Relaxed crystal structures

EuTiCr3As5 (P4/nmm), relaxed in r2SCAN:
{"group": "P4/nmm", "origin": 2, "cell": {"a": 4.697, "c": 16.966}, "sites": [["Eu", "2c", 0.25, 0.25, 0.2806], ["Ti", "2c", 0.25, 0.25, 0.4943], ["Cr", "2a", 0.75, 0.25, 0], ["Cr", "2c", 0.25, 0.25, 0.0873], ["Cr", "2c", 0.25, 0.25, 0.9091], ["As", "2c", 0.25, 0.25, 0.6585], ["As", "4f", 0.75, 0.25, 0.1514], ["As", "4f", 0.75, 0.25, 0.4178]]}

EuTiCr3As5 (P63mc), relaxed in r2SCAN:
{"group": "P6_3mc", "cell": {"a": 3.762, "c": 31.817}, "sites": [["Eu", "2b", "1/3", "2/3", 0], ["As", "2b", "2/3", "1/3", 0.0607], ["Ti", "2a", 0, 0, 0.1045], ["As", "2b", "1/3", "2/3", 0.1534], ["Cr", "2a", 0, 0, 0.1968], ["As", "2b", "2/3", "1/3", 0.2395], ["Cr", "2a", 0, 0, 0.2829], ["As", "2b", "1/3", "2/3", 0.3242], ["Cr", "2a", 0, 0, 0.3697], ["As", "2b", "2/3", "1/3", 0.4083]]}

EuTiCr3As5 (P63mc), relaxed in r2SCAN:
{"group": "P6_3mc", "cell": {"a": 3.8, "c": 29.876}, "sites": [["Eu", "2a", 0, 0, 0], ["As", "2b", "2/3", "1/3", 0.0663], ["Ti", "2b", "1/3", "2/3", 0.1122], ["As", "2a", 0, 0, 0.1641], ["Cr", "2b", "1/3", "2/3", 0.2095], ["As", "2b", "2/3", "1/3", 0.2543], ["Cr", "2b", "1/3", "2/3", 0.3003], ["As", "2a", 0, 0, 0.3441], ["Cr", "2b", "1/3", "2/3", 0.3923], ["As", "2b", "2/3", "1/3", 0.4333]]}

EuTiCr3As5 (Cm), relaxed in r2SCAN:
{"group": "Cm", "cell": {"a": 12.168, "b": 3.839, "c": 16.211, "beta": 90.66}, "sites": [["Eu", "2a", 0, 0, 0], ["Eu", "2a", 0.0387, 0, 0.4997], ["Ti", "2a", 0.4633, 0, 0.7811], ["Ti", "2a", 0.5747, 0, 0.2807], ["Cr", "2a", 0.1931, 0, 0.6973], ["Cr", "2a", 0.2829, 0, 0.0673], ["Cr", "2a", 0.3059, 0, 0.3602], ["Cr", "2a", 0.7329, 0, 0.8592], ["Cr", "2a", 0.7542, 0, 0.5718], ["Cr", "2a", 0.8411, 0, 0.2006], ["As", "2a", 0.0933, 0, 0.8303], ["As", "2a", 0.1997, 0, 0.2153], ["As", "2a", 0.3501, 0, 0.9135], ["As", "2a", 0.3521, 0, 0.5194], ["As", "2a", 0.4596, 0, 0.1441], ["As", "2a", 0.5711, 0, 0.642], ["As", "2a", 0.6859, 0, 0.0144], ["As", "2a", 0.689, 0, 0.4153], ["As", "2a", 0.8352, 0, 0.7158], ["As", "2a", 0.9443, 0, 0.3307]]}

EuTiCr3As5 (R3m), relaxed in r2SCAN:
{"group": "R3m", "cell": {"a": 3.796, "c": 45.09}, "sites": [["Eu", "3a", 0, 0, 0], ["As", "3a", 0, 0, 0.7109], ["Ti", "3a", 0, 0, 0.4089], ["As", "3a", 0, 0, 0.1085], ["Cr", "3a", 0, 0, 0.8051], ["As", "3a", 0, 0, 0.502], ["Cr", "3a", 0, 0, 0.1999], ["As", "3a", 0, 0, 0.8959], ["Cr", "3a", 0, 0, 0.5943], ["As", "3a", 0, 0, 0.2892]]}

EuTiCr3As5 (P3m1), relaxed in r2SCAN:
{"group": "P3m1", "cell": {"a": 3.808, "c": 89.311}, "sites": [["Eu", "1a", 0, 0, 0], ["As", "1b", "1/3", "2/3", 0.022], ["Ti", "1c", "2/3", "1/3", 0.038], ["As", "1a", 0, 0, 0.0539], ["Eu", "1b", "1/3", "2/3", 0.0759], ["As", "1c", "2/3", "1/3", 0.0979], ["Ti", "1a", 0, 0, 0.1138], ["As", "1b", "1/3", "2/3", 0.1298], ["Eu", "1c", "2/3", "1/3", 0.1518], ["As", "1a", 0, 0, 0.1738], ["Ti", "1b", "1/3", "2/3", 0.1898], ["As", "1c", "2/3", "1/3", 0.2058], ["Eu", "1a", 0, 0, 0.2278], ["As", "1b", "1/3", "2/3", 0.2498], ["Ti", "1c", "2/3", "1/3", 0.2657], ["As", "1a", 0, 0, 0.2817], ["Eu", "1b", "1/3", "2/3", 0.3037], ["As", "1c", "2/3", "1/3", 0.3257], ["Ti", "1a", 0, 0, 0.3417], ["As", "1b", "1/3", "2/3", 0.3576], ["Eu", "1c", "2/3", "1/3", 0.3795], ["As", "1a", 0, 0, 0.4017], ["Ti", "1b", "1/3", "2/3", 0.4169], ["As", "1c", "2/3", "1/3", 0.4344], ["Cr", "1b", "1/3", "2/3", 0.4495], ["As", "1a", 0, 0, 0.4647], ["Cr", "1b", "1/3", "2/3", 0.4798], ["As", "1c", "2/3", "1/3", 0.4949], ["Cr", "1b", "1/3", "2/3", 0.51], ["As", "1a", 0, 0, 0.5251], ["Cr", "1b", "1/3", "2/3", 0.5402], ["As", "1c", "2/3", "1/3", 0.5553], ["Cr", "1b", "1/3", "2/3", 0.5704], ["As", "1a", 0, 0, 0.5855], ["Cr", "1b", "1/3", "2/3", 0.6007], ["As", "1c", "2/3", "1/3", 0.6158], ["Cr", "1b", "1/3", "2/3", 0.6309], ["As", "1a", 0, 0, 0.646], ["Cr", "1b", "1/3", "2/3", 0.6611], ["As", "1c", "2/3", "1/3", 0.6762], ["Cr", "1b", "1/3", "2/3", 0.6913], ["As", "1a", 0, 0, 0.7064], ["Cr", "1b", "1/3", "2/3", 0.7215], ["As", "1c", "2/3", "1/3", 0.7366], ["Cr", "1b", "1/3", "2/3", 0.7517], ["As", "1a", 0, 0, 0.7668], ["Cr", "1b", "1/3", "2/3", 0.782], ["As", "1c", "2/3", "1/3", 0.7971], ["Cr", "1b", "1/3", "2/3", 0.8122], ["As", "1a", 0, 0, 0.8272], ["Cr", "1b", "1/3", "2/3", 0.8424], ["As", "1c", "2/3", "1/3", 0.8574], ["Cr", "1b", "1/3", "2/3", 0.8726], ["As", "1a", 0, 0, 0.8876], ["Cr", "1b", "1/3", "2/3", 0.9029], ["As", "1c", "2/3", "1/3", 0.9178], ["Cr", "1b", "1/3", "2/3", 0.9332], ["As", "1a", 0, 0, 0.9477], ["Cr", "1b", "1/3", "2/3", 0.9639], ["As", "1c", "2/3", "1/3", 0.9776]]}

EuTiCr3As5 (Pnma), relaxed in r2SCAN:
{"group": "Pnma", "cell": {"a": 30.197, "b": 3.796, "c": 6.543}, "sites": [["Eu", "4c", 0.0012, 0.25, 0.2466], ["Ti", "4c", 0.3912, 0.25, 0.9228], ["Cr", "4c", 0.1117, 0.25, 0.9171], ["Cr", "4c", 0.2048, 0.25, 0.9211], ["Cr", "4c", 0.2948, 0.25, 0.9183], ["As", "4c", 0.0646, 0.25, 0.5898], ["As", "4c", 0.1599, 0.25, 0.2536], ["As", "4c", 0.2495, 0.25, 0.5859], ["As", "4c", 0.3393, 0.25, 0.2533], ["As", "4c", 0.432, 0.25, 0.5804]]}

EuTiCr3As5 (P3m1), relaxed in r2SCAN:
{"group": "P3m1", "cell": {"a": 3.794, "c": 14.988}, "sites": [["Eu", "1a", 0, 0, 0], ["As", "1c", "2/3", "1/3", 0.1349], ["Ti", "1b", "1/3", "2/3", 0.2251], ["As", "1a", 0, 0, 0.329], ["Cr", "1b", "1/3", "2/3", 0.4188], ["As", "1c", "2/3", "1/3", 0.5083], ["Cr", "1b", "1/3", "2/3", 0.6], ["As", "1a", 0, 0, 0.6877], ["Cr", "1b", "1/3", "2/3", 0.7837], ["As", "1c", "2/3", "1/3", 0.8654]]}

EuTiCr3As5 (P-6m2), relaxed in r2SCAN:
{"group": "P-6m2", "cell": {"a": 3.814, "c": 29.721}, "sites": [["As", "1a", 0, 0, 0], ["Ti", "2h", "1/3", "2/3", 0.0505], ["As", "2i", "2/3", "1/3", 0.0967], ["Eu", "2g", 0, 0, 0.1635], ["As", "2h", "1/3", "2/3", 0.2303], ["Cr", "2i", "2/3", "1/3", 0.2714], ["As", "2g", 0, 0, 0.3196], ["Cr", "2i", "2/3", "1/3", 0.3636], ["As", "2h", "1/3", "2/3", 0.4096], ["Cr", "2i", "2/3", "1/3", 0.4546], ["As", "1b", 0, 0, 0.5]]}

EuTiCr3As5 (P63/mmc), relaxed in r2SCAN:
{"group": "P6_3/mmc", "cell": {"a": 3.802, "c": 59.568}, "sites": [["As", "2a", 0, 0, 0], ["Ti", "4f", "1/3", "2/3", 0.0238], ["As", "4f", "2/3", "1/3", 0.048], ["Eu", "4e", 0, 0, 0.0811], ["As", "4f", "1/3", "2/3", 0.1147], ["Cr", "4f", "2/3", "1/3", 0.1356], ["As", "4e", 0, 0, 0.1597], ["Cr", "4f", "2/3", "1/3", 0.1818], ["As", "4f", "1/3", "2/3", 0.2048], ["Cr", "4f", "2/3", "1/3", 0.2273], ["As", "2b", 0, 0, 0.25]]}

EuTiCr3As5 (R-3m), relaxed in r2SCAN:
{"group": "R-3m", "cell": {"a": 3.801, "c": 179.168}, "sites": [["Eu", "6c", 0, 0, 0.1015], ["Eu", "6c", 0, 0, 0.397], ["Ti", "6c", 0, 0, 0.2507], ["Ti", "6c", 0, 0, 0.4535], ["Cr", "3a", 0, 0, 0], ["Cr", "3b", 0, 0, 0.5], ["Cr", "6c", 0, 0, 0.0151], ["Cr", "6c", 0, 0, 0.0302], ["Cr", "6c", 0, 0, 0.0456], ["Cr", "6c", 0, 0, 0.4698], ["Cr", "6c", 0, 0, 0.4849], ["As", "6c", 0, 0, 0.0747], ["As", "6c", 0, 0, 0.1289], ["As", "6c", 0, 0, 0.1591], ["As", "6c", 0, 0, 0.1893], ["As", "6c", 0, 0, 0.2208], ["As", "6c", 0, 0, 0.2808], ["As", "6c", 0, 0, 0.3108], ["As", "6c", 0, 0, 0.3409], ["As", "6c", 0, 0, 0.3709], ["As", "6c", 0, 0, 0.4239]]}
